Relaxed structures: MgAg2SnSe4

In MgAg2SnSe4, one Ag atom in 10 was replaced by Mn, Cd or Pb. All runs used one cell of 40 atoms, in which the atoms and the lattice relaxed.

MgAg2SnSe4 (I-42m), relaxed in r2SCAN+rVV10:
{"group": "I-42m", "cell": {"a": 5.909, "c": 12.364}, "sites": [["Ag", "4d", 0, 0.5, 0.25], ["Mg", "2a", 0, 0, 0], ["Se", "8i", 0.2474, 0.2474, 0.3788], ["Sn", "2b", 0, 0, 0.5]]}

Mn substituting for Ag in MgAg2SnSe4 (I-42m), 1 in 10, spin-polarized, relaxed in r2SCAN:
{"group": "I-4", "cell": {"a": 13.338, "c": 12.352}, "sites": [["Ag", "2b", 0, 0, 0.5], ["Ag", "8g", 0.097, 0.7005, 0.4981], ["Ag", "8g", 0.1043, 0.6993, 0.0004], ["Mg", "2d", 0, 0.5, 0.75], ["Mg", "8g", 0.0985, 0.2014, 0.2464], ["Mn", "2a", 0, 0, 0], ["Se", "8g", 0.0479, 0.8542, 0.8781], ["Se", "8g", 0.048, 0.3524, 0.1268], ["Se", "8g", 0.0491, 0.8507, 0.3696], ["Se", "8g", 0.0507, 0.3482, 0.6306], ["Se", "8g", 0.246, 0.7518, 0.6291], ["Sn", "2c", 0, 0.5, 0.25], ["Sn", "8g", 0.1031, 0.1994, 0.7514]]}

Mn substituting for Ag in MgAg2SnSe4 (I-42m), 1 in 10, spin-polarized, relaxed in PBEsol:
{"group": "I-4", "cell": {"a": 13.32, "c": 12.055}, "sites": [["Ag", "2b", 0, 0, 0.5], ["Ag", "8g", 0.0967, 0.6995, 0.4992], ["Ag", "8g", 0.1033, 0.7025, 0.0004], ["Mg", "2d", 0, 0.5, 0.75], ["Mg", "8g", 0.098, 0.2012, 0.2464], ["Mn", "2a", 0, 0, 0], ["Se", "8g", 0.0472, 0.8559, 0.881], ["Se", "8g", 0.0479, 0.3521, 0.1231], ["Se", "8g", 0.0492, 0.8501, 0.3739], ["Se", "8g", 0.0523, 0.3493, 0.6264], ["Se", "8g", 0.2457, 0.752, 0.6257], ["Sn", "2c", 0, 0.5, 0.25], ["Sn", "8g", 0.1032, 0.1997, 0.7509]]}

Mn substituting for Ag in MgAg2SnSe4 (I-42m), 1 in 10, spin-polarized, relaxed in r2SCAN+rVV10:
{"group": "I-4", "cell": {"a": 13.269, "c": 12.284}, "sites": [["Ag", "2b", 0, 0, 0.5], ["Ag", "8g", 0.097, 0.7004, 0.4974], ["Ag", "8g", 0.105, 0.6995, 0.0003], ["Mg", "2d", 0, 0.5, 0.75], ["Mg", "8g", 0.0985, 0.2013, 0.246], ["Mn", "2a", 0, 0, 0], ["Se", "8g", 0.0476, 0.3521, 0.1261], ["Se", "8g", 0.0481, 0.854, 0.8785], ["Se", "8g", 0.0487, 0.8508, 0.3699], ["Se", "8g", 0.0504, 0.3485, 0.6301], ["Se", "8g", 0.2453, 0.7521, 0.6287], ["Sn", "2c", 0, 0.5, 0.25], ["Sn", "8g", 0.1031, 0.1996, 0.7514]]}

Cd substituting for Ag in MgAg2SnSe4 (I-42m), 1 in 10, relaxed in r2SCAN:
{"group": "I-4", "cell": {"a": 13.362, "c": 12.411}, "sites": [["Ag", "2b", 0, 0, 0.5], ["Ag", "8g", 0.0974, 0.7008, 0.4986], ["Ag", "8g", 0.1027, 0.6963, 0.0031], ["Cd", "2a", 0, 0, 0], ["Mg", "2d", 0, 0.5, 0.75], ["Mg", "8g", 0.0993, 0.2024, 0.2495], ["Se", "8g", 0.0495, 0.8509, 0.3701], ["Se", "8g", 0.0498, 0.3524, 0.1284], ["Se", "8g", 0.0502, 0.3487, 0.6301], ["Se", "8g", 0.0507, 0.8476, 0.8731], ["Se", "8g", 0.2475, 0.7499, 0.6283], ["Sn", "2c", 0, 0.5, 0.25], ["Sn", "8g", 0.1027, 0.2, 0.7498]]}

Cd substituting for Ag in MgAg2SnSe4 (I-42m), 1 in 10, relaxed in PBEsol:
{"group": "I-4", "cell": {"a": 13.351, "c": 12.126}, "sites": [["Ag", "2b", 0, 0, 0.5], ["Ag", "8g", 0.0974, 0.6999, 0.4991], ["Ag", "8g", 0.102, 0.6981, 0.0035], ["Cd", "2a", 0, 0, 0], ["Mg", "2d", 0, 0.5, 0.75], ["Mg", "8g", 0.099, 0.2027, 0.2506], ["Se", "8g", 0.0496, 0.8504, 0.3747], ["Se", "8g", 0.0498, 0.3518, 0.125], ["Se", "8g", 0.0509, 0.3494, 0.6261], ["Se", "8g", 0.051, 0.847, 0.8743], ["Se", "8g", 0.2474, 0.7497, 0.6246], ["Sn", "2c", 0, 0.5, 0.25], ["Sn", "8g", 0.1031, 0.2001, 0.7489]]}

Cd substituting for Ag in MgAg2SnSe4 (I-42m), 1 in 10, relaxed in r2SCAN+rVV10:
{"group": "I-4", "cell": {"a": 13.287, "c": 12.344}, "sites": [["Ag", "2b", 0, 0, 0.5], ["Ag", "8g", 0.0971, 0.7011, 0.4982], ["Ag", "8g", 0.1029, 0.6961, 0.0034], ["Cd", "2a", 0, 0, 0], ["Mg", "2d", 0, 0.5, 0.75], ["Mg", "8g", 0.0994, 0.2023, 0.2493], ["Se", "8g", 0.049, 0.851, 0.3703], ["Se", "8g", 0.0499, 0.3521, 0.1278], ["Se", "8g", 0.05, 0.349, 0.6297], ["Se", "8g", 0.051, 0.8472, 0.8736], ["Se", "8g", 0.247, 0.7502, 0.6277], ["Sn", "2c", 0, 0.5, 0.25], ["Sn", "8g", 0.1027, 0.2, 0.7499]]}

Pb substituting for Ag in MgAg2SnSe4 (I-42m), 1 in 10, relaxed in r2SCAN:
{"group": "I-4", "cell": {"a": 13.337, "c": 12.62}, "sites": [["Ag", "2b", 0, 0, 0.5], ["Ag", "8g", 0.0926, 0.7043, 0.005], ["Ag", "8g", 0.0987, 0.6959, 0.5039], ["Mg", "2d", 0, 0.5, 0.75], ["Mg", "8g", 0.1002, 0.2058, 0.2625], ["Pb", "2a", 0, 0, 0], ["Se", "8g", 0.0523, 0.8485, 0.3769], ["Se", "8g", 0.0532, 0.3496, 0.1334], ["Se", "8g", 0.0541, 0.3549, 0.6243], ["Se", "8g", 0.0548, 0.8388, 0.8529], ["Se", "8g", 0.2437, 0.2466, 0.8746], ["Sn", "2c", 0, 0.5, 0.25], ["Sn", "8g", 0.1036, 0.2035, 0.7404]]}

Pb substituting for Ag in MgAg2SnSe4 (I-42m), 1 in 10, relaxed in PBEsol:
{"group": "I-4", "cell": {"a": 13.332, "c": 12.318}, "sites": [["Ag", "2b", 0, 0, 0.5], ["Ag", "8g", 0.0928, 0.7053, 0.008], ["Ag", "8g", 0.0972, 0.6965, 0.5043], ["Mg", "2d", 0, 0.5, 0.75], ["Mg", "8g", 0.1001, 0.2058, 0.2634], ["Pb", "2a", 0, 0, 0], ["Se", "8g", 0.0524, 0.8488, 0.3804], ["Se", "8g", 0.0544, 0.3496, 0.1303], ["Se", "8g", 0.0553, 0.3563, 0.6198], ["Se", "8g", 0.0555, 0.8369, 0.8548], ["Se", "8g", 0.2435, 0.2479, 0.8784], ["Sn", "2c", 0, 0.5, 0.25], ["Sn", "8g", 0.1036, 0.2045, 0.7398]]}

Pb substituting for Ag in MgAg2SnSe4 (I-42m), 1 in 10, relaxed in r2SCAN+rVV10:
{"group": "I-4", "cell": {"a": 13.254, "c": 12.551}, "sites": [["Ag", "2b", 0, 0, 0.5], ["Ag", "8g", 0.0893, 0.7085, 0.0053], ["Ag", "8g", 0.0978, 0.6944, 0.5067], ["Mg", "2d", 0, 0.5, 0.75], ["Mg", "8g", 0.1, 0.2062, 0.2649], ["Pb", "2a", 0, 0, 0], ["Se", "8g", 0.0527, 0.8473, 0.3793], ["Se", "8g", 0.0546, 0.3491, 0.1336], ["Se", "8g", 0.0549, 0.84, 0.8507], ["Se", "8g", 0.0567, 0.3569, 0.6229], ["Se", "8g", 0.243, 0.2456, 0.876], ["Sn", "2c", 0, 0.5, 0.25], ["Sn", "8g", 0.1043, 0.2038, 0.7388]]}
